Relaxed structures from a DFT study of Co at the coincidence interface of Cu(111) with Al-terminated α-Al2O3(0001)

They can include metastable forms and reference structures, such as a clean host or a free molecule. Learned potentials proposed many of the starting structures, and made any amorphous part.

A periodic cell (Al32CoCu94O48, net moment 2 μB), relaxed in r2SCAN with the first 29 atoms held:
175
Lattice="8.8491 2.1896 0 -6.3208 6.5688 0 0 0 25.072" pbc="T T T"
O 0.329 1.472 20.946
O -5.209 5.547 20.946
O 1.09 8.306 20.946
O -2.054 2.278 20.986
O 4.766 2.576 20.965
O 2.378 3.343 20.965
O -0.176 3.919 20.971
O -2.837 4.761 20.971
O 4.236 5.027 20.965
O 1.584 5.838 20.986
O -0.777 6.645 20.971
O -3.319 7.209 20.986
Al 1.89 1.812 21.514
Al 6.335 2.918 21.514
Al -1.263 5.108 21.515
Al 3.155 6.215 21.514
Cu -2.489 2.88 23.58
Cu 0.013 2.957 23.582
Cu -3.765 5.079 23.582
Cu 1.279 5.161 23.58
Cu -2.58 7.284 23.58
Cu -0.038 7.289 23.582
Cu 2.517 2.939 23.73
Cu 5.046 2.898 23.73
Cu 3.817 5.109 23.73
Cu 1.235 0.764 23.788
Cu 7.571 2.875 23.788
Cu 2.574 7.307 23.788
Cu -1.263 5.108 23.91
Cu -1.251 2.215 0.647
Cu -3.777 6.543 0.648
Cu 1.235 6.567 0.647
Cu 0 0 0.73
Cu 1.247 2.207 0.688
Cu 3.776 2.183 0.66
Cu 6.314 2.166 0.688
Cu -2.559 4.342 0.685
Cu 0.047 4.371 0.684
Cu 2.531 4.395 0.66
Cu 5.07 4.367 0.661
Cu -1.282 6.612 0.684
Cu 3.816 6.574 0.687
Cu 2.519 1.449 2.717
Cu -0.004 1.462 2.744
Cu 5.045 1.466 2.743
Cu 1.273 3.648 2.743
Cu 3.789 3.646 2.72
Cu 6.326 3.644 2.717
Cu -1.263 3.651 2.722
Cu -5.055 5.832 2.744
Cu -2.529 5.83 2.723
Cu -0.011 5.836 2.722
Cu 2.522 5.844 2.717
Cu 5.048 5.824 2.742
Cu 1.256 8.022 2.744
Cu 1.258 0.725 4.803
Cu -2.531 2.913 4.787
Cu -0.01 2.917 4.791
Cu 2.523 2.916 4.792
Cu 5.048 2.918 4.793
Cu 7.578 2.918 4.803
Cu -3.798 5.107 4.791
Cu -1.272 5.106 4.795
Cu 1.257 5.113 4.788
Cu 3.783 5.104 4.792
Cu -2.542 7.293 4.789
Cu -0.008 7.292 4.79
Cu 2.518 7.295 4.805
Cu 6.309 2.183 6.849
Cu -2.544 4.379 6.845
Cu -0.012 4.372 6.844
Cu -1.274 6.566 6.848
Cu -1.279 2.187 6.875
Cu 1.249 2.186 6.851
Cu 3.765 2.185 6.853
Cu 8.837 2.187 6.869
Cu 2.522 4.39 6.852
Cu 5.052 4.366 6.852
Cu -3.805 6.566 6.876
Cu 1.252 6.566 6.876
Cu 3.783 6.569 6.852
Cu -0.011 1.446 8.928
Cu 5.01 1.465 8.877
Cu 3.778 3.645 8.899
Cu -1.31 3.663 8.909
Cu 1.278 3.664 8.878
Cu -5.084 5.834 8.936
Cu -0.013 5.799 8.913
Cu 5.049 5.801 8.882
Cu -2.518 5.851 8.918
Cu 1.254 8.035 8.93
Cu 2.489 1.448 8.964
Cu 6.318 3.625 8.956
Cu 2.523 5.854 8.955
Cu 0.043 2.987 10.823
Cu -3.783 5.016 10.839
Cu -0.108 7.31 10.83
Cu 2.493 2.947 10.977
Cu 5.023 2.879 10.971
Cu 3.816 5.106 10.974
Co 1.208 0.722 11.11
Cu -2.528 2.888 11.082
Cu 7.582 2.897 11.083
Cu -1.28 5.106 11.071
Cu 1.265 5.125 11.075
Cu -2.57 7.299 11.079
Cu 2.505 7.317 11.082
Cu -0.811 2.417 12.847
Cu 0.82 6.811 12.847
Cu 3.788 3.645 12.865
Cu -3.808 6.069 12.857
Al 4.45 1.102 13.639
Al 1.262 4.35 13.644
Al 5.672 5.485 13.641
Al -6.315 6.566 13.632
O 0.761 2.842 14.308
O -1.62 3.609 14.342
O 5.2 3.969 14.345
O -4.23 4.485 14.309
O 2.811 4.7 14.348
O -2.377 6.163 14.342
O -0.313 7.986 14.305
O -1.058 1.154 14.377
O 3.374 2.265 14.35
O 0.212 5.538 14.353
O -4.783 6.903 14.385
O 2.056 7.253 14.365
Al 1.895 1.835 15.298
Al 6.314 2.905 15.292
Al -1.264 5.104 15.29
Al 3.175 6.199 15.292
Al -0.635 2.548 15.628
Al 3.795 3.646 15.632
Al -3.79 5.84 15.632
Al 0.637 6.927 15.627
O 2.881 0.805 16.549
O 0.522 1.488 16.549
O 7.3 1.891 16.546
O 4.946 2.572 16.541
O 2.289 3.188 16.543
O -0.281 4.083 16.541
O 6.711 4.275 16.546
O -2.638 4.766 16.54
O 4.149 5.181 16.541
O 1.791 5.859 16.546
O -0.87 6.467 16.54
O 3.559 7.56 16.547
Al -3.157 3.281 17.462
Al 1.264 4.379 17.462
Al -1.895 7.659 17.462
Al 2.529 8.756 17.454
Al 1.898 1.823 17.907
Al 6.321 2.917 17.905
Al -1.262 5.107 17.904
Al 3.162 6.201 17.905
O -0.975 1.037 18.757
O 3.451 2.13 18.767
O 0.854 3.017 18.76
O -1.775 3.61 18.766
O 5.28 4.109 18.766
O -4.131 4.319 18.759
O 2.65 4.704 18.766
O 0.29 5.412 18.765
O -2.303 6.299 18.766
O -4.931 6.893 18.758
O 2.118 7.391 18.758
O -0.511 7.986 18.759
Al -0.634 2.554 19.8
Al 3.793 3.648 19.81
Al -3.79 5.84 19.8
Al 0.635 6.93 19.8
Al 4.432 1.099 20.039
Al 1.267 4.37 20.038
Al 5.681 5.476 20.038
Al -6.32 6.568 20.023

A periodic cell (Al32CoCu94O48, net moment 2 μB), relaxed in r2SCAN with the first 29 atoms held:
175
Lattice="8.8491 2.1896 0 -6.3208 6.5688 0 0 0 25.072" pbc="T T T"
O 0.329 1.472 20.946
O -5.209 5.547 20.946
O 1.09 8.306 20.946
O -2.054 2.278 20.986
O 4.766 2.576 20.965
O 2.378 3.343 20.965
O -0.176 3.919 20.971
O -2.837 4.761 20.971
O 4.236 5.027 20.965
O 1.584 5.838 20.986
O -0.777 6.645 20.971
O -3.319 7.209 20.986
Al 1.89 1.812 21.514
Al 6.335 2.918 21.514
Al -1.263 5.108 21.515
Al 3.155 6.215 21.514
Cu -2.489 2.88 23.58
Cu 0.013 2.957 23.582
Cu -3.765 5.079 23.582
Cu 1.279 5.161 23.58
Cu -2.58 7.284 23.58
Cu -0.038 7.289 23.582
Cu 2.517 2.939 23.73
Cu 5.046 2.898 23.73
Cu 3.817 5.109 23.73
Cu 1.235 0.764 23.788
Cu 7.571 2.875 23.788
Cu 2.574 7.307 23.788
Cu -1.263 5.108 23.91
Cu -1.249 2.213 0.646
Cu -3.775 6.542 0.647
Cu 1.237 6.564 0.647
Cu 1.249 2.205 0.688
Cu 3.778 2.18 0.66
Cu 6.316 2.163 0.687
Cu -2.557 4.34 0.685
Cu 0.048 4.369 0.685
Cu 2.533 4.393 0.66
Cu 5.072 4.366 0.66
Cu -6.319 6.566 0.73
Cu -1.279 6.61 0.685
Cu 3.818 6.572 0.688
Cu 2.523 1.446 2.716
Cu -0.001 1.458 2.744
Cu 5.049 1.462 2.743
Cu -1.26 3.647 2.722
Cu 1.277 3.644 2.743
Cu 3.792 3.642 2.719
Cu 6.329 3.64 2.716
Cu -5.051 5.829 2.743
Cu -2.526 5.826 2.722
Cu -0.007 5.832 2.723
Cu 2.525 5.84 2.716
Cu 5.051 5.82 2.743
Cu 1.259 8.018 2.742
Cu 1.263 0.72 4.801
Cu -2.526 2.906 4.788
Cu -0.006 2.912 4.791
Cu 2.528 2.911 4.792
Cu 5.052 2.913 4.792
Cu 7.582 2.913 4.802
Cu -3.793 5.102 4.791
Cu -1.267 5.1 4.793
Cu 1.262 5.108 4.789
Cu 3.788 5.097 4.791
Cu -2.538 7.287 4.788
Cu -0.003 7.287 4.79
Cu 2.524 7.289 4.802
Cu 1.256 2.181 6.85
Cu 6.314 2.177 6.85
Cu -2.536 4.37 6.844
Cu -0.006 4.366 6.844
Cu -1.269 6.559 6.844
Cu 3.789 6.56 6.849
Cu -1.27 2.179 6.876
Cu 3.772 2.177 6.853
Cu 2.528 4.382 6.854
Cu 5.059 4.358 6.853
Cu -3.8 6.559 6.876
Cu 1.258 6.56 6.876
Cu 2.522 8.748 6.862
Cu 0.004 1.432 8.924
Cu 5.016 1.454 8.88
Cu 3.786 3.634 8.898
Cu -1.298 3.651 8.915
Cu 1.283 3.66 8.881
Cu -5.081 5.821 8.925
Cu -2.509 5.839 8.916
Cu -0.008 5.792 8.915
Cu 5.059 5.792 8.88
Cu 1.263 8.031 8.926
Cu 2.496 1.442 8.96
Cu 6.33 3.616 8.96
Cu 2.529 5.849 8.957
Cu 0.061 2.96 10.823
Cu -3.784 5.007 10.829
Cu -0.089 7.31 10.826
Cu 2.505 2.931 10.973
Cu 5.036 2.873 10.971
Cu 3.817 5.096 10.966
Cu 1.238 0.69 11.095
Cu -2.529 2.878 11.082
Cu 7.61 2.899 11.097
Co -1.272 5.091 11.088
Cu 1.276 5.113 11.083
Cu -2.559 7.29 11.079
Cu 2.512 7.313 11.092
Cu -0.834 2.45 12.851
Cu 3.791 3.645 12.863
Cu -3.779 6.053 12.852
Cu 0.817 6.808 12.852
Al 1.258 4.354 13.643
Al 5.673 5.488 13.642
Al -1.873 7.666 13.641
Al 2.53 8.756 13.633
O 3.373 2.267 14.345
O 0.758 2.845 14.306
O 5.198 3.972 14.345
O -4.232 4.487 14.306
O 2.809 4.701 14.345
O -0.316 7.987 14.306
O -1.061 1.159 14.367
O -1.625 3.613 14.358
O 0.211 5.54 14.359
O -2.376 6.166 14.358
O -4.782 6.905 14.367
O 2.054 7.255 14.366
Al 1.893 1.835 15.291
Al 6.313 2.907 15.291
Al -1.263 5.107 15.301
Al 3.174 6.199 15.291
Al -0.635 2.551 15.63
Al 3.793 3.647 15.631
Al -3.791 5.841 15.63
Al 0.636 6.929 15.63
O 2.878 0.807 16.547
O 0.521 1.487 16.544
O 7.3 1.894 16.544
O 4.944 2.573 16.54
O 2.287 3.188 16.54
O -0.282 4.084 16.546
O 6.711 4.275 16.546
O -2.64 4.769 16.546
O 4.148 5.181 16.54
O 1.791 5.86 16.547
O -0.868 6.469 16.546
O 3.558 7.561 16.544
Al -3.158 3.282 17.463
Al 1.265 4.379 17.463
Al -6.32 6.567 17.453
Al -1.897 7.661 17.463
Al 1.897 1.824 17.904
Al 6.321 2.918 17.904
Al -1.263 5.108 17.909
Al 3.162 6.202 17.904
O -0.975 1.038 18.757
O 3.451 2.13 18.766
O 0.854 3.017 18.759
O -1.776 3.61 18.767
O 5.279 4.11 18.766
O -4.133 4.32 18.759
O 2.65 4.704 18.765
O 0.29 5.413 18.768
O -2.304 6.3 18.768
O -4.932 6.893 18.757
O 2.117 7.392 18.757
O -0.511 7.987 18.759
Al -0.634 2.553 19.801
Al 3.793 3.648 19.81
Al -3.79 5.84 19.801
Al 0.635 6.93 19.801
Al 4.432 1.1 20.039
Al 1.267 4.37 20.039
Al 5.681 5.476 20.039
Al -6.32 6.568 20.023
